Monoclinic Mn4Al3Ga9 from first principles

This crystal was derived from MnGa3 (P42/mnm; itself a constructed crystal) by replacing 25% of the Ga by Al in an ordered pattern.

Method
PBEsol: plane-wave DFT (VASP), gave the structure
MACE-MPA-0: machine-learned potential, relaxed for itself
r2SCAN: meta-GGA DFT (GPAW), at the PBEsol geometry

Computing times, on virtual CPUs of a shared Intel Xeon server
Method | k-points | One run
PBEsol (VASP) | 5×5×5 | not given
r2SCAN (GPAW) | 5×5×5 | 11 min on 8 CPUs
MVS (VASP) | 5×5×5 | not given
MACE-MPA-0 | n/a | under 1 s on 1 CPU
PBEsol+DMFT (w2dynamics) | 6×6×6 | not given
One run is the wall time to compute the 16-atom cell from scratch, at fixed geometry with those k-points, plus any analysis of its bands, orbitals and charges, which differs between methods. DMFT's k-points and times are for primitive cells, which can have fewer atoms, and one run covers its bands and all the iterations of its loop.

The formation energy's elemental references include antiferromagnetic fcc Mn. Bulk Mn4Al3Ga9 was computed with parallel spins. At its relaxed geometry under PBEsol, one antiparallel start ends about 70 meV per magnetic atom higher, and no other order was tried.

Structure
data_Mn4Al3Ga9
_symmetry_space_group_name_H-M 'P2/m'
_symmetry_Int_Tables_number 10
_cell_length_a 6.163
_cell_length_b 6.638
_cell_length_c 6.202
_cell_angle_alpha 90
_cell_angle_beta 90.04
_cell_angle_gamma 90
loop_
_atom_site_label
_atom_site_fract_x
_atom_site_fract_y
_atom_site_fract_z
Mn1 0.8608 0 0.1389
Mn2 0.3615 0.5 0.3608
Al1 0 0 0.5
Al2 0 0.5 0.5
Al3 0.5 0.5 0
Ga1 0.5 0 0
Ga2 0.3342 0.2552 0.6643
Ga3 0.1637 0.2464 0.1659

Stability
At 0 K, MACE-MPA-0 finds no imaginary vibration at the zone centre. Its PBEsol energy of mixing from MnGa3 and MnAl3 in the P42/mnm structure is +12 meV/atom.

Properties
Method | Formation energy (eV/atom) | Spin moment per atom (μB) | Volume per atom (Å³) | Bulk modulus (GPa)
PBEsol | −0.184 | 0.24 | 15.86 | n/a
MACE-MPA-0 | −0.193 | n/a | 16.55 | 85
r2SCAN | n/a | 0.25 | n/a | n/a

It has no band gap in PBEsol, and the states at the Fermi level are mainly Mn d. Dynamical mean-field theory (PBEsol+DMFT in w2dynamics; U = 6 eV and J = 0.76 eV on Mn d) describes the paramagnet at 600 K. Such results depend on U and J. The paramagnet is a metal whose quasiparticles are damped, so its mass enhancement is rough. It has a mass enhancement of 1.9 and unscreened d moments of up to 0.8 μB.